Relaxed structures from a DFT study of N on O's site in a stack of monoclinic HfO2(001) between TaC(001) electrodes

They can include metastable forms and reference structures, such as a clean host or a free molecule. Learned potentials proposed many of the starting structures, and made any amorphous part.

A periodic cell (C65Hf60NO119Ta65), relaxed in r2SCAN:
310
Lattice="11.465 0 0 0.1213 11.555 0 0.0955 0.932 28.1631" pbc="T T T"
Ta 11.363 0.481 0.034
C 10.885 2.724 0.036
C 3.843 3.558 0.01
C 8.319 4.51 0
C 1.223 5.375 0.009
Ta 3.383 5.724 0.044
C 10.09 7.161 0.003
Ta 5.174 8.579 0.033
Ta 9.77 9.387 0.012
C 9.16 0.069 0.07
Ta 4.243 1.347 0.075
Ta 8.791 2.344 0.092
Ta 1.603 3.156 0.089
Ta 6.095 3.946 0.086
Ta 7.949 6.662 0.06
Ta 0.869 7.589 0.075
C 4.865 10.711 0.09
Ta 7.117 11.226 0.091
Ta 10.514 4.991 0.211
Ta 5.633 6.244 2.145
C 11.356 0.493 2.233
Ta 2.083 0.924 2.222
C 4.303 1.368 2.228
Ta 6.54 1.835 2.203
C 1.665 3.148 2.241
Ta 3.89 3.589 2.243
C 6.08 4.041 2.248
C 3.465 5.815 2.216
C 7.872 6.72 2.215
C 0.847 7.601 2.231
Ta 3.052 8.044 2.22
C 5.269 8.492 2.205
Ta 7.495 8.924 2.17
C 9.687 9.387 2.214
Ta 0.424 9.851 2.237
C 2.64 10.262 2.209
C 7.066 11.154 2.238
C 8.728 2.274 2.259
Ta 10.911 2.66 2.26
Ta 8.246 4.521 2.276
C 10.509 4.945 2.257
Ta 1.311 5.377 2.267
Ta 10.099 7.218 2.259
Ta 4.836 10.709 2.262
Ta 9.299 11.569 2.255
C 2.1 0.932 4.447
Ta 4.32 1.369 4.443
Ta 6.098 4.051 4.446
Ta 3.481 5.829 4.437
C 5.673 6.265 4.438
Ta 7.867 6.72 4.446
C 3.054 8.035 4.424
C 7.479 8.933 4.445
C 0.435 9.826 4.44
C 4.846 10.707 4.446
Ta 11.371 0.508 4.463
C 6.515 1.823 4.452
Ta 8.716 2.275 4.47
C 10.933 2.714 4.498
Ta 1.65 3.16 4.452
C 3.879 3.594 4.451
C 8.305 4.495 4.457
Ta 10.514 4.935 4.467
C 1.254 5.373 4.471
C 10.095 7.16 4.476
Ta 0.844 7.586 4.474
Ta 5.275 8.486 4.454
Ta 9.683 9.373 4.466
Ta 2.638 10.248 4.464
Ta 7.054 11.15 4.452
C 9.272 11.611 4.459
Ta 8.304 4.499 6.638
Ta 3.071 7.985 6.623
Ta 0.386 9.831 6.636
Ta 4.897 10.693 6.631
C 7.069 11.163 6.649
C 11.369 0.492 6.696
Ta 2.117 0.987 6.668
C 4.305 1.374 6.659
Ta 6.497 1.829 6.702
C 8.726 2.274 6.673
C 1.677 3.155 6.703
Ta 3.855 3.62 6.661
C 6.084 4.045 6.659
C 10.514 4.942 6.706
Ta 1.274 5.34 6.686
C 3.468 5.813 6.685
Ta 5.679 6.267 6.723
C 7.883 6.71 6.663
Ta 10.06 7.174 6.711
C 0.834 7.592 6.674
C 5.276 8.485 6.665
Ta 7.505 8.946 6.733
C 9.685 9.388 6.663
C 2.643 10.255 6.664
Ta 9.268 11.595 6.666
Ta 10.944 2.711 6.78
Ta 2.637 10.169 8.718
Ta 11.436 0.492 8.85
Ta 4.253 1.286 8.829
Ta 8.732 2.285 8.82
Ta 6.045 3.979 8.819
C 8.292 4.491 8.836
Ta 7.895 6.577 8.841
Ta 0.852 7.596 8.825
C 3.047 8.013 8.843
Ta 5.239 8.555 8.811
Ta 9.753 9.495 8.825
Ta 7.069 11.26 8.805
C 2.153 0.929 8.914
C 6.488 1.841 8.937
Ta 1.697 3.189 8.911
C 3.866 3.588 8.86
Ta 10.532 4.929 8.865
Ta 3.428 5.85 8.89
C 0.463 9.823 8.858
C 4.837 10.687 8.905
C 9.304 11.633 8.902
C 1.254 5.376 8.976
C 5.678 6.234 8.983
C 10.032 7.139 9.004
C 7.511 9.012 8.966
C 10.906 2.708 9.171
O 4.405 1.445 10.937
O 7.824 6.531 10.922
O 0.284 7.702 10.912
O 5.704 8.405 10.942
O 8.396 2.431 10.965
O 3.724 5.67 11.046
O 9.686 9.663 11.002
O 0.939 11.675 10.985
O 1.756 2.95 11.113
O 6.052 3.997 11.131
O 7.086 11.372 11.056
Hf 6.402 1.863 11.165
Hf 5.793 6.018 11.178
Hf 7.556 9.442 11.179
O 10.309 5.043 11.313
O 2.97 8.742 11.28
Hf 9.813 6.994 11.425
Hf 10.166 3.004 11.452
Hf 2.553 1.046 11.656
Hf 10.977 10.835 12.023
Hf 2.702 4.363 12.241
Hf 1.581 7.925 12.317
O 10.283 1.165 12.403
Hf 4.525 9.103 12.424
O 8.47 8.258 12.582
O 3.629 10.92 12.618
O 1.701 6.001 12.775
O 3.263 2.481 13.191
O 5.442 7.179 13.17
O 0.805 9.616 13.182
O 6.415 9.779 13.301
O 1.5 0.633 13.507
O 6.034 1.556 13.481
O 9.244 3.156 13.461
O 11.012 7.286 13.471
O 4.202 4.809 13.646
O 1.071 3.865 13.77
O 8.142 6.059 13.853
O 3.242 8.46 13.902
O 10.176 10.77 13.934
Hf 7.33 7.844 14.197
Hf 9.545 1.249 14.352
Hf 4.943 3.069 14.427
Hf 2.485 10.553 14.382
Hf 0.433 5.711 14.475
Hf 6.289 11.341 14.695
Hf 1.698 2.238 14.775
Hf 4.155 6.629 14.826
Hf 10.839 9.028 14.83
Hf 8.509 4.438 14.855
O 11.196 1.777 15.225
O 6.562 3.999 15.171
O 4.318 11.054 15.162
O 2.095 6.335 15.304
O 8.889 8.606 15.256
O 8.172 11.741 15.426
O 10.47 4.76 15.676
O 3.566 2.481 15.785
O 5.976 7.086 15.755
O 1.3 9.411 15.761
O 8.918 2.562 16.054
O 11.283 7.214 16.116
O 6.611 9.655 16.055
O 2.103 11.872 16.06
O 4.35 5.003 16.236
O 5.789 1.096 16.356
O 3.676 7.865 16.544
O 1.304 3.318 16.575
O 8.22 5.542 16.646
O 10.495 10.135 16.591
Hf 3.852 0.567 17.012
Hf 10.768 2.899 17.021
Hf 1.699 7.526 17.045
Hf 8.485 9.796 16.98
Hf 6.226 5.173 17.125
Hf 7.501 1.665 17.359
Hf 9.931 6.242 17.439
Hf 5.392 8.518 17.393
Hf 0.792 10.815 17.414
Hf 3.049 3.947 17.477
O 11.238 1.07 17.778
O 8.981 8.018 17.843
O 4.474 10.339 17.809
N 6.767 3.446 17.942
O 2.14 5.763 17.911
O 8.567 11.482 18.255
O 3.864 2.201 18.359
O 10.813 4.55 18.359
O 6.261 6.832 18.448
O 1.715 9.14 18.398
O 2.482 11.679 18.626
O 9.324 2.463 18.666
O 7.05 9.388 18.665
O 0.142 7.101 18.756
O 4.679 4.756 18.862
O 6.408 1.184 19.144
O 1.931 3.608 19.25
O 4.288 8.185 19.215
O 11.24 10.511 19.248
O 8.878 5.909 19.329
Hf 10.134 0.741 19.583
Hf 5.686 3.062 19.649
Hf 3.367 9.996 19.624
Hf 1.058 5.421 19.682
Hf 7.93 7.713 19.683
Hf 2.396 1.765 19.981
Hf 9.317 4.075 20.028
Hf 7.1 11.016 20.008
Hf 4.804 6.436 20.123
Hf 0.176 8.723 20.112
O 0.39 1.452 20.402
O 9.643 8.502 20.416
O 2.802 6.059 20.547
O 5.102 10.675 20.451
O 7.388 3.543 20.694
O 4.252 2.073 20.946
O 8.968 11.26 20.886
O 11.194 4.37 20.976
O 6.698 6.656 21.102
O 2.078 9.008 21.062
O 2.793 11.468 21.201
O 9.604 2.174 21.254
O 7.344 9.165 21.294
O 0.554 6.815 21.397
O 5.169 4.506 21.567
O 2.003 2.814 21.827
O 4.403 7.602 21.843
O 6.732 12.186 21.866
O 9.011 4.957 21.982
O 11.25 9.742 21.988
Hf 11.469 2.474 22.247
Hf 4.715 11.809 22.18
Hf 2.454 7.174 22.32
Hf 9.197 9.507 22.271
Hf 7.064 4.749 22.413
Hf 8.283 1.47 22.624
Hf 3.676 3.47 22.604
Hf 10.778 5.713 22.707
Hf 1.549 10.532 22.672
O 9.649 7.482 22.824
Hf 6.139 8.15 22.767
O 0.611 12.296 23.122
O 3.126 5.419 23.15
O 5.304 10.09 23.193
O 4.553 1.869 23.522
O 9.139 11.323 23.465
O 7.234 3.046 23.581
O 0.218 4.049 23.569
O 6.925 6.358 23.749
O 2.421 8.845 23.732
O 3.243 11.422 23.695
O 9.939 2.167 23.861
O 7.848 9.015 23.905
O 1.039 6.666 24.067
O 4.952 7.924 24.43
O 2.767 3.317 24.52
O 9.805 5.39 24.624
O 0.57 10.334 24.6
Hf 8.805 7.133 24.654
Hf 4.061 9.777 24.796
Hf 10.692 11.82 24.805
Hf 2.256 5.23 25.024
Hf 3.268 1.46 25.156
Hf 0.694 8.438 25.167
O 10.315 8.148 25.329
Hf 10.618 3.554 25.406
Hf 6.777 2.727 25.879
Hf 5.676 6.69 25.879
Hf 7.611 10.163 25.862
O 7.236 12.17 25.93
O 11.35 1.656 26.01
O 6.189 4.764 26.003
O 3.594 6.335 26.005
O 4.767 2.155 26.136
O 8.757 3.167 26.136
O 0.92 4.343 26.139
O 7.556 7.751 26.119
O 5.579 9.798 26.089
O 9.616 10.642 26.064
O 3.11 11.188 26.086
C 2.204 1.875 28.025
C 6.641 2.739 28.129
C 5.722 7.14 28.073
C 3.163 8.97 28.076
C 7.592 9.914 28.081
C 0.542 10.765 28.098
Ta 2.714 11.205 28.148

A periodic cell (C65Hf60NO119Ta65), relaxed in HSE06:
310
Lattice="11.465 0 0 0.1213 11.555 0 0.0955 0.932 28.1631" pbc="T T T"
Ta 11.357 0.484 0.044
C 10.887 2.725 0.044
C 3.841 3.56 0.016
C 8.32 4.513 0.012
C 1.22 5.373 0.02
C 10.086 7.161 0.013
Ta 5.164 8.591 0.044
Ta 9.771 9.385 0.025
Ta 2.615 10.273 -0.001
C 9.154 0.07 0.079
Ta 4.235 1.352 0.086
Ta 8.791 2.346 0.105
Ta 1.594 3.158 0.101
Ta 6.096 3.94 0.098
Ta 3.379 5.723 0.059
Ta 7.951 6.659 0.072
Ta 0.867 7.59 0.091
C 4.859 10.71 0.101
Ta 7.116 11.234 0.101
Ta 10.513 4.99 0.223
C 11.351 0.495 2.237
Ta 2.074 0.932 2.236
C 4.299 1.369 2.228
Ta 6.543 1.838 2.206
C 1.661 3.15 2.246
Ta 3.886 3.595 2.25
C 3.461 5.815 2.223
Ta 5.623 6.24 2.156
C 7.868 6.721 2.219
C 0.845 7.601 2.238
Ta 3.046 8.037 2.225
C 5.265 8.495 2.21
Ta 7.497 8.923 2.187
C 9.684 9.386 2.22
Ta 0.415 9.857 2.241
C 2.636 10.264 2.212
C 7.063 11.154 2.244
C 8.725 2.276 2.263
Ta 10.905 2.659 2.263
C 6.077 4.042 2.252
Ta 8.242 4.528 2.288
C 10.506 4.947 2.262
Ta 1.311 5.37 2.276
Ta 10.102 7.221 2.264
Ta 4.835 10.714 2.274
Ta 9.298 11.563 2.262
C 2.094 0.934 4.444
Ta 4.32 1.364 4.441
C 6.509 1.823 4.449
Ta 1.638 3.162 4.45
C 3.874 3.595 4.449
Ta 6.1 4.045 4.441
Ta 3.48 5.837 4.433
C 5.667 6.266 4.433
Ta 7.86 6.717 4.447
C 3.049 8.036 4.423
C 7.478 8.934 4.444
C 0.432 9.829 4.439
C 4.841 10.708 4.443
Ta 11.363 0.509 4.46
Ta 8.713 2.28 4.467
C 10.932 2.714 4.496
C 8.301 4.495 4.455
Ta 10.505 4.938 4.467
C 1.251 5.373 4.47
C 10.093 7.161 4.476
Ta 0.85 7.588 4.471
Ta 5.259 8.492 4.46
Ta 9.692 9.372 4.466
Ta 2.627 10.24 4.46
Ta 7.054 11.156 4.454
C 9.27 11.612 4.456
Ta 2.12 0.991 6.649
C 4.301 1.374 6.65
Ta 3.841 3.615 6.645
C 6.08 4.045 6.648
Ta 8.31 4.503 6.623
Ta 3.068 7.988 6.616
Ta 0.377 9.827 6.631
Ta 4.9 10.699 6.615
C 7.065 11.165 6.641
C 11.364 0.492 6.689
Ta 6.483 1.833 6.691
C 8.72 2.274 6.666
C 1.672 3.157 6.695
C 10.509 4.944 6.697
Ta 1.263 5.34 6.674
C 3.463 5.814 6.676
Ta 5.684 6.26 6.709
C 7.88 6.709 6.653
Ta 10.048 7.173 6.711
C 0.828 7.592 6.671
C 5.272 8.487 6.663
Ta 7.507 8.946 6.718
C 9.682 9.389 6.658
C 2.639 10.254 6.652
Ta 9.253 11.588 6.652
Ta 10.946 2.718 6.774
Ta 2.624 10.174 8.698
Ta 11.427 0.497 8.832
Ta 4.244 1.285 8.811
Ta 8.726 2.284 8.8
C 3.862 3.588 8.837
Ta 6.047 3.973 8.804
C 8.285 4.488 8.823
Ta 7.869 6.567 8.818
Ta 0.87 7.596 8.816
C 3.039 8.016 8.838
Ta 5.215 8.557 8.796
Ta 9.762 9.502 8.813
Ta 7.068 11.262 8.788
C 2.147 0.93 8.892
C 6.48 1.836 8.916
Ta 1.69 3.195 8.898
Ta 10.516 4.922 8.856
Ta 3.437 5.848 8.872
C 7.507 9.012 8.949
C 0.46 9.827 8.855
C 4.83 10.688 8.886
C 9.298 11.631 8.887
C 1.252 5.374 8.957
C 5.667 6.235 8.964
C 10.022 7.143 8.991
C 10.905 2.706 9.151
O 4.398 1.437 10.916
O 8.384 2.423 10.945
O 7.815 6.519 10.9
O 0.293 7.69 10.898
O 5.702 8.406 10.928
O 3.723 5.649 11.031
O 9.684 9.676 10.991
O 7.076 11.364 11.029
O 0.937 11.691 10.977
Hf 6.392 1.855 11.141
O 1.783 2.956 11.098
O 6.049 3.994 11.095
Hf 5.786 6.015 11.149
Hf 7.556 9.437 11.155
O 10.302 5.037 11.263
O 2.98 8.712 11.289
Hf 10.144 3.001 11.438
Hf 9.808 6.99 11.358
Hf 2.552 1.049 11.657
Hf 10.98 10.841 12.012
Hf 2.709 4.362 12.249
Hf 1.573 7.923 12.318
O 10.278 1.168 12.394
Hf 4.528 9.095 12.421
O 8.472 8.241 12.551
O 3.623 10.91 12.614
O 1.726 6.009 12.796
O 3.27 2.486 13.191
O 5.445 7.181 13.165
O 0.808 9.625 13.174
O 6.419 9.775 13.301
O 1.515 0.64 13.508
O 6.031 1.559 13.476
O 9.252 3.156 13.454
O 11.048 7.294 13.486
O 4.216 4.807 13.649
O 1.09 3.873 13.775
O 8.148 6.048 13.858
O 3.246 8.466 13.905
O 10.189 10.777 13.925
Hf 7.344 7.829 14.173
Hf 9.56 1.251 14.349
Hf 4.952 3.068 14.429
Hf 2.493 10.551 14.378
Hf 0.452 5.717 14.487
Hf 6.294 11.338 14.697
Hf 1.706 2.241 14.78
Hf 4.162 6.633 14.831
Hf 10.845 9.03 14.826
Hf 8.52 4.433 14.862
O 11.206 1.785 15.229
O 6.573 3.994 15.176
O 8.89 8.615 15.245
O 4.322 11.06 15.162
O 2.11 6.334 15.322
O 8.175 11.759 15.406
O 10.478 4.765 15.679
O 3.573 2.484 15.788
O 5.983 7.101 15.751
O 1.301 9.415 15.761
O 8.933 2.562 16.054
O 11.297 7.213 16.123
O 6.62 9.676 16.071
O 2.113 11.87 16.061
O 4.366 5.006 16.243
O 5.795 1.095 16.352
O 3.686 7.867 16.546
O 1.314 3.321 16.577
O 8.229 5.54 16.644
O 10.5 10.137 16.584
Hf 3.859 0.569 17.01
Hf 10.781 2.9 17.024
Hf 1.713 7.528 17.049
Hf 8.497 9.792 16.979
Hf 6.24 5.175 17.125
Hf 7.507 1.669 17.359
Hf 9.939 6.244 17.445
Hf 5.399 8.526 17.396
Hf 0.797 10.817 17.415
Hf 3.058 3.953 17.486
O 11.244 1.069 17.782
O 8.985 8.017 17.844
O 4.475 10.342 17.816
N 6.77 3.446 17.947
O 2.147 5.765 17.923
O 8.567 11.483 18.25
O 3.863 2.201 18.363
O 10.815 4.552 18.363
O 6.26 6.835 18.448
O 1.716 9.143 18.401
O 2.488 11.677 18.627
O 9.335 2.46 18.667
O 7.06 9.384 18.67
O 0.151 7.098 18.761
O 4.689 4.754 18.869
O 6.416 1.183 19.141
O 1.936 3.607 19.25
O 4.293 8.188 19.215
O 11.239 10.506 19.24
O 8.881 5.908 19.323
Hf 10.137 0.736 19.58
Hf 5.688 3.055 19.649
Hf 3.369 9.994 19.625
Hf 1.061 5.418 19.687
Hf 7.933 7.708 19.684
Hf 2.394 1.762 19.987
Hf 9.316 4.073 20.031
Hf 7.097 11.013 20.012
Hf 4.802 6.439 20.126
Hf 0.175 8.722 20.117
O 0.39 1.444 20.41
O 9.643 8.497 20.423
O 5.103 10.674 20.458
O 2.805 6.058 20.557
O 7.389 3.548 20.696
O 8.963 11.264 20.885
O 4.247 2.072 20.952
O 11.192 4.37 20.98
O 6.692 6.658 21.1
O 2.075 9.01 21.066
O 2.799 11.465 21.204
O 9.607 2.174 21.256
O 7.351 9.162 21.299
O 0.561 6.81 21.401
O 5.173 4.499 21.581
O 2.001 2.812 21.826
O 4.405 7.598 21.848
O 6.732 12.182 21.867
O 9.01 4.965 21.973
O 11.251 9.749 21.977
Hf 11.47 2.469 22.249
Hf 4.716 11.805 22.184
Hf 2.457 7.172 22.324
Hf 9.2 9.506 22.271
Hf 7.066 4.749 22.412
Hf 8.284 1.469 22.624
Hf 3.672 3.469 22.607
Hf 10.775 5.711 22.711
Hf 1.545 10.534 22.678
O 9.662 7.487 22.837
Hf 6.138 8.155 22.776
O 0.614 12.297 23.138
O 3.124 5.414 23.161
O 5.302 10.089 23.208
O 4.543 1.864 23.524
O 9.141 11.323 23.465
O 7.238 3.044 23.576
O 0.203 4.042 23.57
O 6.928 6.362 23.748
O 2.416 8.848 23.736
O 3.244 11.414 23.702
O 9.936 2.155 23.866
O 7.852 9.01 23.91
O 1.053 6.663 24.075
O 4.955 7.925 24.44
O 2.771 3.315 24.524
O 9.801 5.389 24.617
O 0.549 10.321 24.588
Hf 8.802 7.136 24.657
Hf 4.056 9.773 24.808
Hf 10.686 11.818 24.812
Hf 2.265 5.227 25.037
Hf 3.276 1.46 25.161
Hf 0.687 8.431 25.169
Hf 10.616 3.552 25.41
O 10.316 8.125 25.352
Hf 6.777 2.733 25.909
Hf 5.674 6.697 25.899
Hf 7.607 10.158 25.889
O 11.337 1.656 26.02
O 6.193 4.773 26.024
O 3.6 6.334 26.019
O 7.229 12.166 25.963
O 4.766 2.162 26.148
O 8.757 3.172 26.15
O 0.917 4.345 26.141
O 7.56 7.75 26.133
O 5.575 9.785 26.106
O 9.607 10.641 26.075
O 3.115 11.197 26.093
C 2.201 1.877 28.045
C 6.638 2.74 28.144
C 5.723 7.14 28.092
C 3.163 8.974 28.086
C 7.588 9.914 28.102
C 0.536 10.768 28.107
